Relaxed structures from a DFT study of a free-standing 3.04 nm thick (110) film of NiAl (Pm-3m); 15 atomic layers, with 8.6 O atoms/nm² adsorbed in an ordered layer on the top face

They can include metastable forms, forms that only their symmetry keeps from distorting, and reference structures, such as a clean host or a free molecule. Many lattices were held, and may come from another functional.

A film (15 Al, 15 Ni and 1 O atoms), relaxed in PBEsol:
31
Lattice="2.8616 0 0 0 4.0469 0 0 0 43.3" pbc="T T F"
Al 1.433 2.03 7.39
Ni 0.002 0.007 7.578
Al 1.433 0.007 9.493
Ni 0.002 2.031 9.513
Ni 0 0.003 11.509
Al 1.432 2.026 11.528
Al 1.43 0.002 13.546
Ni 2.861 2.025 13.551
Ni 2.86 0.003 15.575
Al 1.428 2.026 15.574
Al 1.426 0.003 17.6
Ni 2.857 2.026 17.597
Ni 2.854 0.004 19.627
Al 1.424 2.028 19.625
Al 1.422 0.009 21.651
Ni 2.853 2.034 21.652
Ni 2.853 0.006 23.677
Al 1.422 2.032 23.68
Al 1.423 0.015 25.705
Ni 2.854 2.038 25.708
Ni 2.855 0.021 27.731
Al 1.424 2.04 27.737
Ni 2.856 2.015 29.767
Al 1.426 4.042 29.758
Al 1.426 2.018 31.802
Ni 2.857 4.034 31.78
Al 1.427 0.011 33.78
Ni 2.858 2.042 33.862
Ni 2.859 3.913 35.774
Al 1.428 2.045 35.909
O 1.428 0.59 36.89

A film (15 Al, 15 Ni and 1 O atoms), relaxed in PBEsol:
31
Lattice="2.8616 0 0 0 4.0469 0 0 0 43.3" pbc="T T F"
Al 1.428 2.027 7.406
Ni 2.858 0.003 7.595
Al 1.427 0.003 9.511
Ni 2.858 2.027 9.53
Ni 2.858 0.004 11.53
Al 1.427 2.027 11.546
Al 1.426 0.005 13.567
Ni 2.857 2.028 13.571
Ni 2.856 0.006 15.596
Al 1.425 2.029 15.596
Al 1.424 0.006 17.622
Ni 2.855 2.03 17.621
Al 1.425 2.029 19.646
Ni 2.856 0.005 19.65
Al 1.428 0.005 21.674
Ni 2.859 2.027 21.668
Ni 2.861 0.009 23.698
Al 1.43 2.03 23.698
Ni 0 2.022 25.73
Al 1.431 4.042 25.721
Ni 2.861 4.01 27.742
Al 1.43 1.989 27.755
Ni 2.86 1.969 29.775
Al 1.429 3.997 29.774
Al 1.427 1.974 31.808
Ni 2.857 4.013 31.804
Al 1.425 3.952 33.782
Ni 2.856 1.934 33.87
Ni 2.854 3.773 35.643
Al 1.423 1.819 36.163
O 2.854 1.135 36.971

A film (15 Al, 15 Ni and 1 O atoms), relaxed in PBEsol:
31
Lattice="2.8616 0 0 0 4.0469 0 0 0 43.3" pbc="T T F"
Al 1.432 2.029 7.392
Ni 0.001 0.006 7.581
Al 1.431 0.005 9.497
Ni 0.001 2.028 9.516
Ni 0 0.003 11.514
Al 1.431 2.026 11.531
Al 1.43 0.003 13.551
Ni 2.86 2.026 13.554
Ni 2.859 0.004 15.579
Al 1.428 2.027 15.579
Al 1.426 0.004 17.606
Ni 2.857 2.027 17.604
Ni 2.856 0.002 19.635
Al 1.425 2.026 19.631
Al 1.428 0.007 21.661
Ni 2.859 2.029 21.656
Ni 0.005 0.016 23.688
Al 1.436 2.038 23.689
Al 1.45 0.014 25.715
Ni 0.02 2.04 25.724
Ni 0.035 0.004 27.739
Al 1.466 2.03 27.752
Al 1.478 0.008 29.773
Ni 0.046 2.029 29.774
Ni 0.052 0.027 31.804
Al 1.482 2.035 31.808
Al 1.489 4.014 33.784
Ni 0.057 1.996 33.87
Ni 0.062 3.835 35.646
Al 1.496 1.88 36.166
O 0.066 1.198 36.976

A film (15 Al, 15 Ni and 1 O atoms), relaxed in PBEsol:
31
Lattice="2.8616 0 0 0 4.0469 0 0 0 43.3" pbc="T T F"
Al 1.428 2.029 7.402
Ni 2.859 0.006 7.592
Al 1.429 0.004 9.507
Ni 2.86 2.028 9.528
Ni 2.86 0.001 11.525
Al 1.429 2.025 11.543
Al 1.429 0.004 13.564
Ni 2.86 2.027 13.566
Ni 2.859 0.006 15.595
Al 1.428 2.029 15.592
Al 1.427 0.005 17.621
Ni 2.858 2.028 17.616
Ni 2.855 0.008 19.648
Al 1.424 2.031 19.645
Al 1.421 0.009 21.672
Ni 2.851 2.034 21.672
Ni 2.847 0.005 23.698
Al 1.416 2.031 23.699
Al 1.412 0.019 25.724
Ni 2.843 2.041 25.725
Ni 2.841 0.036 27.749
Al 1.41 2.056 27.754
Al 1.409 0.035 29.775
Ni 2.84 2.055 29.784
Ni 2.84 0.051 31.795
Al 1.409 2.082 31.816
Al 1.409 0.09 33.794
Ni 2.841 2.123 33.877
Ni 2.842 3.998 35.789
Al 1.41 2.13 35.922
O 1.412 0.678 36.905

A film (15 Al, 15 Ni and 1 O atoms), relaxed in PBEsol:
31
Lattice="2.8616 0 0 0 4.0469 0 0 0 43.3" pbc="T T F"
Al 1.407 2.025 7.423
Ni 2.837 0.002 7.611
Al 1.407 0.002 9.527
Ni 2.837 2.025 9.546
Ni 2.837 0.004 11.544
Al 1.407 2.027 11.56
Al 1.407 0.007 13.579
Ni 2.837 2.03 13.582
Ni 2.837 0.008 15.606
Al 1.407 2.032 15.606
Al 1.407 0.011 17.63
Ni 2.837 2.034 17.628
Ni 2.837 0.016 19.656
Al 1.407 2.04 19.651
Al 1.407 0.026 21.678
Ni 2.837 2.047 21.673
Ni 2.837 0.047 23.7
Al 1.407 2.07 23.701
Al 1.407 0.067 25.722
Ni 2.837 2.094 25.731
Ni 2.837 0.069 27.742
Al 1.407 2.095 27.754
Al 1.407 0.083 29.772
Ni 2.837 2.101 29.773
Ni 2.837 0.127 31.8
Al 1.407 2.135 31.806
Al 1.407 0.082 33.779
Ni 2.837 2.114 33.866
Ni 2.837 3.964 35.639
Al 1.407 2.008 36.158
O 2.837 1.325 36.968

A film (15 Al, 15 Ni and 1 O atoms), relaxed in r2SCAN:
31
Lattice="2.8616 0 0 0 4.0469 0 0 0 43.3" pbc="T T F"
Al 1.407 2.025 7.433
Ni 2.837 0.002 7.611
Al 1.407 0.002 9.523
Ni 2.837 2.026 9.55
Ni 2.837 0.004 11.542
Al 1.407 2.027 11.558
Al 1.407 0.007 13.579
Ni 2.837 2.03 13.578
Ni 2.837 0.009 15.608
Al 1.407 2.032 15.602
Al 1.407 0.012 17.629
Ni 2.837 2.035 17.626
Ni 2.837 0.017 19.653
Al 1.407 2.041 19.652
Al 1.407 0.028 21.677
Ni 2.837 2.05 21.676
Ni 2.837 0.048 23.7
Al 1.407 2.071 23.702
Al 1.407 0.065 25.721
Ni 2.837 2.091 25.732
Ni 2.837 0.067 27.742
Al 1.407 2.093 27.753
Al 1.407 0.084 29.772
Ni 2.837 2.104 29.774
Ni 2.837 0.126 31.805
Al 1.407 2.134 31.804
Al 1.407 0.081 33.781
Ni 2.837 2.113 33.858
Ni 2.837 3.956 35.641
Al 1.407 2.002 36.166
O 2.837 1.336 36.962
